Relaxed surfaces of MnIr3Ga2 (P-3m1)

Miller indices refer to the conventional cell with roughly a = 4.3 Å, c = 5.2 Å. A slab's termination, or an adsorbate's site, needn't be the most stable one. Unless it was free, the lattice is the bulk crystal's, which may come from another functional.

A (10-12) slab (20 Ga, 30 Ir and 10 Mn atoms), relaxed in r2SCAN:
60
Lattice="4.2756 0 0 0 18.1603 0 0 0 23.0147" pbc="T T F"
Ga 2.138 6.02 7.024
Ga 2.138 15.1 7.024
Ga 2.138 0.021 7.119
Mn 2.138 3.076 7.075
Ga 2.138 9.101 7.119
Mn 2.138 12.156 7.075
Ir 0 1.459 7.344
Ir 0 7.528 7.345
Ir 0 10.539 7.344
Ir 0 16.608 7.345
Ir 0 4.647 7.407
Ir 0 13.727 7.407
Ga 0 3.005 9.312
Ga 0 12.085 9.312
Ir 2.138 1.545 9.41
Ir 2.138 4.516 9.409
Ir 2.138 7.555 9.363
Mn 0 9.072 9.352
Ir 2.138 10.625 9.41
Ir 2.138 13.597 9.409
Ir 2.138 16.635 9.363
Mn 0 18.152 9.352
Ga 0 6.099 9.454
Ga 0 15.18 9.454
Ga 2.138 9.064 11.447
Ga 2.138 18.145 11.447
Ir 0 1.52 11.507
Ir 0 4.499 11.478
Mn 2.138 6.06 11.507
Ir 0 7.621 11.537
Ir 0 10.6 11.507
Ir 0 13.579 11.478
Mn 2.138 15.14 11.507
Ir 0 16.701 11.537
Ga 2.138 3.056 11.568
Ga 2.138 12.136 11.568
Ir 2.138 1.495 13.604
Ga 0 6.021 13.561
Ir 2.138 7.604 13.606
Ir 2.138 10.575 13.604
Ga 0 15.101 13.561
Ir 2.138 16.684 13.606
Ga 0 0.036 13.703
Mn 0 3.048 13.663
Ir 2.138 4.565 13.652
Ga 0 9.116 13.703
Mn 0 12.128 13.663
Ir 2.138 13.646 13.652
Ir 0 7.473 15.607
Ir 0 16.554 15.607
Ir 0 1.581 15.671
Ir 0 4.592 15.67
Ir 0 10.661 15.671
Ir 0 13.673 15.67
Ga 2.138 3.02 15.896
Mn 2.138 9.045 15.939
Ga 2.138 12.1 15.896
Mn 2.138 18.125 15.939
Ga 2.138 6.1 15.99
Ga 2.138 15.18 15.99

A (0001) slab (8 Ga, 12 Ir and 4 Mn atoms), relaxed in r2SCAN:
24
Lattice="4.2756 0 0 0 7.4056 0 0 0 24.8283" pbc="T T F"
Ir 0 7.382 7.562
Ga 2.138 1.345 7.975
Ga 0 4.902 8.095
Ir 0 2.477 8.953
Ir 2.138 6.219 8.97
Mn 2.138 3.726 9.585
Mn 0 7.401 9.904
Ir 0 4.927 10.726
Ir 2.138 1.255 10.766
Ga 0 2.473 11.469
Ga 2.138 6.169 11.483
Ir 2.138 3.707 12.362
Ir 0 7.402 12.466
Ga 0 4.94 13.345
Ga 2.138 1.23 13.359
Ir 0 2.448 14.062
Ir 2.138 6.182 14.102
Mn 2.138 3.707 14.925
Mn 0 7.383 15.243
Ir 2.138 1.226 15.875
Ir 0 4.89 15.858
Ga 2.138 6.207 16.734
Ga 0 2.359 16.853
Ir 2.138 3.728 17.266

A (11-20) slab (20 Ga, 30 Ir and 10 Mn atoms), relaxed in r2SCAN:
60
Lattice="7.4056 0 0 0 10.5083 0 0 0 22.8712" pbc="T T F"
Mn 3.703 0 6.986
Ga 6.125 1.684 7.023
Ga 1.281 3.571 7.023
Mn 3.703 5.254 6.986
Ga 6.125 6.938 7.023
Ga 1.281 8.825 7.023
Ir 1.19 0.939 7.276
Ir 3.703 2.627 7.33
Ir 6.215 4.315 7.276
Ir 1.19 6.194 7.276
Ir 3.703 7.881 7.33
Ir 6.215 9.569 7.276
Mn 0 0 9.282
Ir 4.95 0.897 9.316
Ga 2.46 1.687 9.311
Ga 4.945 3.567 9.311
Ir 2.456 4.357 9.316
Mn 0 5.254 9.282
Ir 4.95 6.151 9.316
Ga 2.46 6.941 9.311
Ga 4.945 8.821 9.311
Ir 2.456 9.612 9.316
Ir 0 2.627 9.362
Ir 0 7.881 9.362
Mn 3.703 0 11.436
Ir 1.229 0.909 11.436
Ga 6.167 1.683 11.436
Ir 3.703 2.627 11.436
Ga 1.239 3.571 11.436
Ir 6.177 4.345 11.436
Mn 3.703 5.254 11.436
Ir 1.229 6.163 11.436
Ga 6.167 6.937 11.436
Ir 3.703 7.881 11.436
Ga 1.239 8.825 11.436
Ir 6.177 9.6 11.436
Ir 0 2.627 13.509
Ir 0 7.881 13.509
Mn 0 0 13.589
Ir 4.95 0.897 13.555
Ga 2.46 1.687 13.56
Ga 4.945 3.567 13.56
Ir 2.456 4.357 13.555
Mn 0 5.254 13.589
Ir 4.95 6.151 13.555
Ga 2.46 6.941 13.56
Ga 4.945 8.821 13.56
Ir 2.456 9.612 13.555
Ir 3.703 2.627 15.542
Ir 3.703 7.881 15.542
Ir 1.19 0.939 15.595
Ir 6.215 4.315 15.595
Ir 1.19 6.194 15.595
Ir 6.215 9.569 15.595
Ga 6.125 1.684 15.849
Ga 1.281 3.571 15.849
Ga 6.125 6.938 15.849
Ga 1.281 8.825 15.849
Mn 3.703 0 15.885
Mn 3.703 5.254 15.885

A (10-13) slab (28 Ga, 42 Ir and 14 Mn atoms, net moment 0.3 μB), relaxed in r2SCAN:
84
Lattice="4.2756 0 0 0 24.5766 0 0 0 25.4025" pbc="T T F"
Ir 0 1.415 7.433
Ga 2.138 2.76 7.351
Ga 0 15.01 7.589
Mn 2.138 5.714 7.839
Ir 0 4.146 7.871
Ir 2.138 16.442 7.867
Mn 0 18.011 7.858
Ga 2.138 8.602 8.275
Ga 0 20.873 8.27
Ir 0 7.177 8.417
Ir 2.138 19.478 8.438
Ir 0 10.053 8.834
Ga 0 23.84 8.837
Ga 2.138 11.607 8.857
Ir 2.138 22.304 8.862
Ir 2.138 0.729 9.271
Ir 0 13.006 9.284
Mn 2.138 14.441 9.376
Mn 0 2.284 9.598
Ir 2.138 3.807 9.898
Ir 0 16.049 9.914
Ga 0 5.263 10.067
Ga 2.138 17.519 10.065
Ir 2.138 6.719 10.375
Ir 0 18.978 10.386
Ga 0 8.253 10.667
Ga 2.138 20.53 10.698
Ir 2.138 9.684 10.826
Ir 0 21.997 10.828
Mn 0 11.179 11.082
Mn 2.138 23.504 11.087
Ir 0 0.424 11.416
Ir 2.138 12.681 11.42
Ga 2.138 1.859 11.57
Ga 0 14.125 11.573
Ir 0 3.382 11.934
Ir 2.138 15.643 11.907
Ga 2.138 4.894 12.259
Ga 0 17.16 12.263
Ir 0 6.326 12.42
Ir 2.138 18.59 12.42
Mn 2.138 7.84 12.701
Mn 0 20.129 12.701
Ir 0 9.355 12.982
Ir 2.138 21.667 12.982
Ga 2.138 10.786 13.143
Ga 0 23.097 13.14
Ir 2.138 0.038 13.495
Ir 0 12.299 13.468
Ga 0 1.555 13.829
Ga 2.138 13.822 13.833
Ir 2.138 2.999 13.983
Ir 0 15.257 13.987
Mn 0 4.502 14.32
Mn 2.138 16.753 14.316
Ir 2.138 5.997 14.577
Ir 0 18.261 14.574
Ga 0 7.428 14.735
Ga 2.138 19.727 14.704
Ir 2.138 8.962 15.028
Ir 0 21.279 15.017
Ga 0 10.418 15.336
Ga 2.138 22.738 15.337
Ir 2.138 11.874 15.504
Ir 0 24.208 15.488
Mn 0 13.397 15.805
Mn 2.138 1.239 16.027
Ir 0 2.675 16.119
Ir 2.138 14.952 16.131
Ga 2.138 4.074 16.545
Ir 2.138 17.953 16.541
Ir 0 5.628 16.568
Ga 0 16.417 16.566
Ir 0 8.503 16.985
Ir 2.138 20.779 16.964
Ga 2.138 7.079 17.128
Ga 0 19.384 17.133
Ir 0 11.535 17.532
Mn 0 22.246 17.544
Ir 2.138 23.815 17.536
Mn 2.138 9.967 17.563
Ga 0 0.67 17.813
Ir 0 14.265 17.969
Ga 2.138 12.921 18.051
